Relaxed structures: Pnma LaYO3(110) on I41/amd BaCu2O2(100)

1 cell of LaYO3(110) on 1 of BaCu2O2(100), with [001] along [010]; the film is strained by −3.0% and −3.9% in the plane and +3.1% along its normal. The learned potential PET-MAD placed the film on the substrate, for up to three pairs of terminations. DFT then relaxed up to 6 Å on each side of the interface, with the rest of the substrate held and the rest of the film rigid, and the same atoms of each slab alone.

The interface (14 Ba, 28 Cu, 16 La, 76 O and 16 Y atoms), relaxed in r2SCAN+rVV10:
150
Lattice="5.6927 0 0 0 10.027 0 0 0 53.76" pbc="T T F"
Cu 0.001 0.517 7.094
Ba 2.846 2.363 7.462
O 5.691 2.365 7.475
Ba 0.003 5.028 7.477
Cu 1.424 8.655 7.492
Cu 4.264 8.655 7.496
O 2.842 4.833 7.636
O 5.691 7.541 7.635
O 2.844 9.768 7.673
Cu 2.846 6.012 8.995
Cu 5.692 1.603 9.213
O 2.845 2.545 10.316
Cu 1.413 3.698 10.313
Cu 4.274 3.699 10.312
O 5.691 4.87 10.326
O 2.847 7.3 10.319
O 5.69 0.151 10.394
Ba 0 7.489 10.362
Ba 2.847 9.96 10.374
Cu 0 1.253 11.817
Cu 2.846 6.267 11.817
O 0 2.403 13.24
Ba 2.846 2.507 13.24
Ba 0 5.013 13.24
O 2.846 5.117 13.24
O 0 7.624 13.24
Cu 1.423 8.774 13.24
Cu 4.269 8.774 13.24
O 2.846 9.923 13.24
Cu 0 1.253 14.663
Cu 2.846 6.267 14.663
Ba 2.846 0 16.086
O 0 0.104 16.086
O 2.846 2.61 16.086
Cu 1.423 3.76 16.086
Cu 4.269 3.76 16.086
O 0 4.91 16.086
O 2.846 7.417 16.086
Ba 0 7.52 16.086
Cu 0 1.253 17.509
Cu 2.846 6.267 17.509
O 0 2.403 18.932
Ba 2.846 2.507 18.932
Ba 0 5.013 18.932
O 2.846 5.117 18.932
O 0 7.624 18.932
Cu 1.423 8.774 18.932
Cu 4.269 8.774 18.932
O 2.846 9.923 18.932
Cu 2.856 6.302 20.317
Cu 0.002 1.437 20.504
O 5.667 4.891 21.597
Cu 1.396 3.737 21.733
Cu 4.257 3.705 21.714
O 2.876 7.443 21.743
Ba 0.016 7.651 21.703
Ba 2.87 0.035 21.846
O 2.813 2.586 21.793
O 0.009 0.372 22.005
Cu 2.789 6.141 23.025
Cu 5.554 1.442 23.512
Ba 5.508 5.141 24.293
O 0.426 7.716 24.281
O 2.74 4.961 24.406
Ba 2.678 2.357 24.792
Cu 1.745 8.809 24.788
Cu 4.735 8.764 24.881
O 5.336 2.491 25.045
O 3.225 9.825 25.12
Cu 0.398 0.59 25.884
La 2.611 5.728 26.629
O 0.37 5.075 26.71
O 4.043 7.473 26.651
O 1.573 1.689 27.055
Y 5.491 3.072 27.436
Y 3.236 9.354 27.484
O 3.619 4.202 28.138
O 4.476 1.146 28.207
La 5.36 6.529 28.58
O 1.973 6.739 28.784
O 1.82 9.726 29.143
La 2.504 1.977 29.246
O 4.37 8.511 29.171
O 0.797 3.797 29.355
Y 5.527 0.076 30.037
Y 2.596 5.071 30.097
O 4.442 6.044 30.744
La 2.736 8.306 30.98
O 3.356 3.259 31.103
O 0.86 1.613 31.301
O 3.772 0.348 31.42
O 0.506 8.663 31.639
La 5.554 3.676 31.653
O 1.541 5.682 31.923
Y 2.612 1.807 32.63
Y 5.458 6.82 32.632
O 3.671 7.949 33.283
O 4.715 4.944 33.6
La 5.359 9.97 33.639
O 1.522 3.319 33.843
O 4.368 1.994 33.963
O 1.87 0.366 34.208
La 2.51 5.369 34.172
O 0.825 7.394 34.522
Y 5.458 3.503 35.176
Y 2.611 8.52 35.177
O 4.399 9.645 35.83
O 3.354 6.644 36.144
La 2.711 1.642 36.184
O 0.854 5.017 36.388
O 3.701 3.693 36.508
La 5.558 7.069 36.715
O 0.508 2.064 36.755
O 1.551 9.092 37.068
Y 5.458 0.19 37.724
Y 2.612 5.204 37.722
O 3.671 1.319 38.375
La 5.359 3.34 38.73
O 4.715 8.341 38.691
O 1.522 6.715 38.934
O 4.368 5.391 39.054
O 1.87 3.763 39.3
La 2.51 8.766 39.263
O 0.825 0.764 39.614
Y 2.611 1.889 40.268
Y 5.458 6.9 40.268
O 4.399 3.015 40.922
O 3.367 0.029 41.218
La 2.701 5.058 41.249
O 0.928 8.404 41.436
O 3.678 7.106 41.568
La 5.568 0.396 41.791
O 0.487 5.441 41.817
O 1.576 2.551 42.157
Y 5.443 3.576 42.774
Y 2.663 8.646 42.859
O 3.647 4.725 43.469
La 5.46 6.727 43.785
O 4.617 8.871 43.843
O 1.504 0.219 43.916
O 4.688 1.731 43.872
La 2.443 2.316 44.435
O 1.886 7.236 44.377
O 0.911 4.282 44.658
Y 5.553 0.259 45.195
Y 2.783 5.504 45.285
O 4.772 6.063 45.957
O 0.722 1.859 46.312
O 3.352 3.583 46.303
La 5.499 3.891 46.676

The strained slab of Pnma LaYO3(110) alone (16 La, 48 O and 16 Y atoms), relaxed in r2SCAN+rVV10:
80
Lattice="5.6927 0 0 0 10.027 0 0 0 33.6" pbc="T T F"
La 2.635 4.855 6.647
O 0.456 5.1 6.903
O 3.615 6.891 6.92
O 1.931 2.638 7.285
Y 5.632 3.179 7.933
Y 2.74 8.471 8.038
O 3.782 4.407 8.617
O 4.737 1.448 8.844
La 5.3 6.379 8.811
O 1.88 6.938 9.298
O 4.36 8.483 9.338
O 1.773 9.846 9.408
La 2.624 1.98 9.476
O 0.828 3.982 9.739
Y 5.513 0.059 10.379
Y 2.603 5.134 10.473
O 4.439 6.137 11.089
O 3.33 3.276 11.438
La 2.723 8.313 11.444
O 0.838 1.602 11.67
O 3.768 0.319 11.787
La 5.549 3.658 11.99
O 0.52 8.672 12.019
O 1.566 5.722 12.32
Y 2.61 1.808 12.979
Y 5.456 6.821 12.981
O 3.669 7.95 13.632
O 4.713 4.945 13.948
La 5.357 9.971 13.988
O 1.521 3.32 14.191
O 4.366 1.995 14.312
La 2.509 5.37 14.521
O 1.868 0.367 14.557
O 0.823 7.395 14.871
Y 5.456 3.504 15.525
Y 2.61 8.521 15.526
O 4.398 9.646 16.179
La 2.709 1.643 16.533
O 3.352 6.645 16.492
O 0.852 5.018 16.737
O 3.699 3.694 16.857
O 0.506 2.066 17.103
La 5.556 7.071 17.064
O 1.549 9.093 17.417
Y 5.456 0.191 18.073
Y 2.61 5.205 18.071
O 3.669 1.32 18.724
O 4.713 8.342 19.04
La 5.357 3.341 19.079
O 1.521 6.717 19.283
O 4.366 5.392 19.403
O 1.868 3.764 19.648
La 2.509 8.767 19.612
O 0.823 0.765 19.962
Y 2.61 1.891 20.617
Y 5.456 6.901 20.617
O 4.398 3.016 21.27
O 3.365 0.03 21.566
La 2.7 5.059 21.598
O 0.926 8.405 21.785
O 3.676 7.108 21.917
La 5.566 0.397 22.14
O 0.485 5.442 22.166
O 1.574 2.552 22.506
Y 5.441 3.577 23.123
Y 2.661 8.647 23.208
O 3.645 4.726 23.818
La 5.458 6.728 24.133
O 4.686 1.732 24.221
O 4.615 8.872 24.192
O 1.503 0.22 24.264
O 1.884 7.237 24.726
La 2.442 2.317 24.784
O 0.909 4.283 25.006
Y 5.551 0.261 25.544
Y 2.782 5.505 25.633
O 4.77 6.064 26.306
O 0.72 1.861 26.661
O 3.35 3.584 26.652
La 5.498 3.892 27.025
